Relaxed structures: Cmc21 BaMgF4(010) on P63/mmc WS2(0001)

3 cells of BaMgF4(010) on 8 of WS2(0001), with [001] along [1-100]; the film is strained by +2.8% and −4.8% in the plane and +1.1% along its normal. The learned potential PET-MAD placed the film on the substrate, for up to three pairs of terminations. DFT then relaxed up to 6 Å on each side of the interface, with the rest of the substrate held and the rest of the film rigid, and the same atoms of each slab alone.

The strained slab of Cmc21 BaMgF4(010) alone (18 Ba, 72 F and 18 Mg atoms), relaxed in r2SCAN+rVV10:
108
Lattice="0 5.4861 0 -12.6696 0 0 0 0 33.6" pbc="T T F"
F -11.449 0.377 6.778
F -7.225 0.378 6.776
F -2.999 0.377 6.777
F -11.448 3.147 7.136
F -7.225 3.147 7.135
F -3.001 3.147 7.136
Ba -9.337 4.5 7.611
Ba -5.113 4.5 7.61
Ba -0.89 4.498 7.618
Mg -11.447 1.615 8.238
Mg -7.224 1.615 8.237
Mg -3.002 1.614 8.237
F -9.336 1.641 8.383
F -5.113 1.641 8.382
F -0.89 1.641 8.387
F -7.223 5.449 9.312
F -3.003 5.449 9.313
F -11.446 5.45 9.314
F -11.447 2.667 9.883
F -7.224 2.666 9.883
F -3.002 2.666 9.883
F -9.335 4.363 10.753
F -5.113 4.362 10.754
F -0.89 4.363 10.751
Mg -11.446 4.337 10.872
Mg -7.224 4.337 10.871
Mg -3.002 4.337 10.871
Ba -9.336 1.731 11.682
Ba -5.113 1.732 11.683
Ba -0.889 1.731 11.681
F -11.447 0.311 12.087
F -7.224 0.311 12.087
F -3.001 0.311 12.087
F -11.447 3.179 12.425
F -7.224 3.179 12.425
F -3.001 3.179 12.425
F -9.335 0.435 13.972
F -5.112 0.435 13.972
F -0.889 0.435 13.972
F -9.335 3.054 14.31
F -5.112 3.054 14.31
F -0.889 3.054 14.31
Ba -11.447 4.481 14.699
Ba -7.224 4.481 14.699
Ba -3.001 4.481 14.699
Mg -9.336 1.593 15.525
Mg -5.113 1.593 15.525
Mg -0.889 1.593 15.525
F -11.447 1.608 15.628
F -7.224 1.608 15.628
F -3 1.608 15.628
F -9.335 5.389 16.477
F -5.112 5.389 16.477
F -0.889 5.389 16.477
F -9.335 2.646 17.121
F -5.112 2.646 17.121
F -0.889 2.646 17.121
F -11.447 4.35 17.969
F -7.224 4.35 17.969
F -3 4.35 17.969
Mg -9.336 4.335 18.073
Mg -5.113 4.335 18.073
Mg -0.889 4.335 18.073
Ba -11.447 1.739 18.899
Ba -7.224 1.739 18.899
Ba -3.001 1.739 18.899
F -9.335 0.311 19.287
F -5.112 0.311 19.287
F -0.889 0.311 19.287
F -9.335 3.179 19.625
F -5.112 3.179 19.625
F -0.889 3.179 19.625
F -11.447 0.435 21.172
F -7.224 0.435 21.172
F -3.001 0.435 21.172
F -11.447 3.054 21.51
F -7.224 3.054 21.51
F -3.001 3.054 21.51
Ba -9.336 4.481 21.899
Ba -5.112 4.481 21.899
Ba -0.889 4.481 21.899
Mg -11.446 1.595 22.727
Mg -7.223 1.595 22.727
Mg -3 1.595 22.727
F -9.335 1.621 22.847
F -5.112 1.621 22.847
F -0.888 1.621 22.847
F -11.447 5.41 23.718
F -7.224 5.41 23.718
F -3.001 5.41 23.718
F -11.447 2.703 24.291
F -7.224 2.703 24.291
F -3.001 2.703 24.291
F -9.337 4.381 25.228
F -5.113 4.381 25.228
F -0.89 4.381 25.228
Mg -11.446 4.362 25.362
Mg -7.223 4.362 25.362
Mg -3 4.362 25.362
Ba -9.338 1.759 25.987
Ba -5.114 1.759 25.987
Ba -0.891 1.759 25.987
F -11.447 0.409 26.466
F -7.224 0.409 26.466
F -3.001 0.409 26.466
F -11.447 3.123 26.83
F -7.224 3.123 26.83
F -3.001 3.123 26.83
